Relaxed structures: Pnma NdBO3(101) on Fm-3m CaO(100)

1 cell of NdBO3(101) on 4 of CaO(100), with [010] along [001]; the film is strained by −3.0% and −4.9% in the plane and +4.8% along its normal. The learned potential PET-MAD placed the film on the substrate, for up to three pairs of terminations. DFT then relaxed up to 6 Å on each side of the interface, with the rest of the substrate held and the rest of the film rigid, and the same atoms of each slab alone.

The interface (16 B, 32 Ca, 16 Nd and 80 O atoms), relaxed in r2SCAN+rVV10:
144
Lattice="3.3892 3.3892 0 -6.7783 6.7783 0 0 0 51.2" pbc="T T F"
O -0.001 3.386 6.534
Ca -1.694 5.081 6.503
Ca 1.696 5.081 6.503
O -3.39 6.775 6.534
O -0.001 6.775 6.534
Ca -5.083 8.47 6.503
Ca -1.694 8.47 6.503
O -3.39 10.165 6.534
O 1.694 1.694 8.879
Ca -3.388 3.388 8.869
Ca 0.001 3.388 8.869
O -1.695 5.084 8.879
O 1.694 5.084 8.879
Ca -6.778 6.777 8.869
Ca -3.389 6.777 8.869
O -1.695 8.473 8.879
O 0 0 11.261
Ca -1.695 1.695 11.261
Ca 1.695 1.695 11.261
O -3.389 3.389 11.261
O 0 3.389 11.261
Ca -5.084 5.084 11.261
Ca -1.695 5.084 11.261
O -3.389 6.778 11.261
Ca 0 0 13.658
O -1.695 1.695 13.658
O 1.695 1.695 13.658
Ca -3.389 3.389 13.658
Ca 0 3.389 13.658
O -5.084 5.084 13.658
O -1.695 5.084 13.658
Ca -3.389 6.778 13.658
O 0 0 16.054
Ca -1.695 1.695 16.054
Ca 1.695 1.695 16.054
O -3.389 3.389 16.054
O 0 3.389 16.054
Ca -5.084 5.084 16.054
Ca -1.695 5.084 16.054
O -3.389 6.778 16.054
Ca 0 0 18.451
O -1.695 1.695 18.451
O 1.695 1.695 18.451
Ca -3.389 3.389 18.451
Ca 0 3.389 18.451
O -5.084 5.084 18.451
O -1.695 5.084 18.451
Ca -3.389 6.778 18.451
Ca -1.676 1.684 20.843
Ca -5.082 5.088 20.792
Ca -1.691 5.076 20.832
O -0.028 6.799 20.838
Ca 1.686 1.709 20.87
O 0.005 3.394 20.857
O -6.74 6.744 20.855
O -3.396 6.793 20.883
O -1.682 1.713 23.145
O -1.773 5.128 23.056
O -5.067 8.459 23.144
Ca -3.39 6.802 23.215
Ca -0.004 3.412 23.261
Ca 0.086 6.681 23.255
Ca -0.053 0.066 23.385
O -5.006 5.021 23.782
O -0.489 5.655 25.525
O 2.807 3.735 25.603
O -2.212 4.015 25.746
B -1.706 5.254 25.924
Nd -4.476 4.708 26.021
O -2.527 6.173 26.608
O -5.209 6.845 26.694
B -6.581 6.956 26.688
Nd 1.437 5.274 26.77
O 0.152 3.148 27.364
O 2.985 3.682 27.943
B -0.527 3.855 28.326
O -4.354 4.457 28.459
Nd 1.655 1.664 28.559
O -0.069 5.063 28.748
O -1.728 3.44 28.785
B -5.197 5.234 29.203
Nd -2.402 5.823 29.222
O -3.029 8.154 29.55
O -4.75 6.375 29.791
O 0.091 1.697 30.418
O 1.751 3.321 30.47
Nd -2.277 2.287 30.816
B 0.56 2.869 30.922
O -1.278 6.46 31.23
O -2.916 4.621 31.356
Nd -6.394 6.43 31.631
O -0.212 3.645 31.708
B -4.162 4.22 31.719
O -4.355 7.787 32.237
O -4.849 4.87 32.707
O -2.212 2.231 33.238
B -5.041 8.434 33.227
Nd -2.809 6.223 33.313
O 0.493 1.251 33.591
O 2.243 2.804 33.717
B -2.979 2.982 34.066
Nd -0.166 3.574 34.12
O -0.797 5.936 34.505
O -2.48 4.122 34.605
O -4.47 6.28 35.218
O -2.765 7.856 35.316
Nd -0.006 0.047 35.705
B -3.972 7.42 35.758
O 0.973 4.208 36.108
O -0.665 2.37 36.234
Nd -4.142 4.178 36.509
B -1.911 1.968 36.597
O -4.739 8.172 36.587
O -2.104 5.536 37.115
O -2.598 2.618 37.585
B -2.789 6.182 38.105
O -6.739 6.757 38.116
Nd -0.557 3.971 38.192
O -4.034 5.778 38.469
O -2.284 7.331 38.596
B -0.722 0.747 38.956
Nd -4.678 8.119 39.057
O 1.482 3.679 39.418
O -0.245 1.899 39.487
O -2.174 4.01 40.146
O -0.473 5.577 40.325
Nd -4.502 4.581 40.642
B -1.696 5.149 40.697
O -5.176 6.96 41.239
O -3.492 8.762 41.173
Nd -1.825 1.911 41.545
O -2.503 5.969 41.457
B -6.381 6.526 41.672
O 0.31 3.172 42.211
O -0.245 0.391 42.703
B -0.455 3.924 43.099
O -4.428 4.488 43.132
O -1.792 3.651 43.153
Nd -4.914 8.454 43.229
O 0.053 4.999 43.722
Nd -2.307 5.855 43.828
B -5.159 5.282 44.026
O -4.607 6.439 44.428
O -2.937 8.192 44.483

The strained slab of Pnma NdBO3(101) alone (16 B, 16 Nd and 48 O atoms), relaxed in r2SCAN+rVV10:
80
Lattice="3.3892 3.3892 0 -6.7783 6.7783 0 0 0 33.6" pbc="T T F"
O -2.281 3.961 7.524
O -0.55 5.598 7.506
B -1.738 5.127 7.905
Nd -1.175 7.919 8.092
O -3.515 8.68 8.206
O -5.123 6.752 8.614
O -2.508 5.949 8.742
B -6.441 6.442 8.722
Nd 1.384 5.387 8.767
O 0.139 3.24 9.23
O 2.939 3.831 9.561
B -0.519 3.907 10.231
Nd -5.06 8.463 10.205
O -4.373 4.419 10.389
O -1.735 3.486 10.657
O -0.049 5.091 10.693
B -5.213 5.252 11.1
Nd -2.423 5.847 11.168
O -3.054 8.212 11.434
O -4.75 6.408 11.63
O 0.115 1.731 12.257
O 1.787 3.354 12.337
Nd -2.22 2.289 12.735
B 0.596 2.889 12.773
O -1.242 6.479 13.12
O -2.88 4.64 13.247
Nd -6.357 6.449 13.521
O -0.176 3.664 13.599
B -4.126 4.239 13.61
O -4.319 7.806 14.127
O -4.813 4.889 14.597
O -2.175 2.25 15.128
B -5.004 8.453 15.118
Nd -2.772 6.242 15.204
O 0.529 1.27 15.482
O 2.28 2.823 15.608
B -2.943 3.002 15.956
Nd -0.13 3.593 16.01
O -0.761 5.955 16.396
O -2.444 4.142 16.495
O -4.434 6.299 17.109
O -2.729 7.875 17.207
Nd 0.03 0.066 17.595
B -3.935 7.439 17.648
O 1.01 4.228 17.999
O -0.628 2.389 18.125
Nd -4.106 4.197 18.4
B -1.874 1.988 18.488
O -4.702 8.191 18.477
O -2.067 5.555 19.006
O -2.561 2.637 19.476
B -2.753 6.201 19.996
O -6.702 6.777 20.007
Nd -0.521 3.991 20.082
O -3.998 5.797 20.36
O -2.247 7.35 20.486
B -0.685 0.766 20.846
Nd -4.641 8.139 20.948
O 1.518 3.698 21.309
O -0.209 1.918 21.378
O -2.138 4.029 22.036
O -0.437 5.596 22.216
Nd -4.466 4.6 22.532
B -1.659 5.168 22.587
O -5.14 6.979 23.13
O -3.455 8.781 23.064
O -2.466 5.988 23.348
Nd -1.789 1.93 23.436
B -6.344 6.545 23.563
O 0.347 3.192 24.101
O -0.209 0.41 24.594
O -1.755 3.67 25.044
B -0.419 3.943 24.99
O -4.392 4.507 25.022
Nd -4.877 8.473 25.12
O 0.09 5.018 25.613
Nd -2.271 5.874 25.719
B -5.123 5.301 25.917
O -4.571 6.459 26.318
O -2.9 8.211 26.374
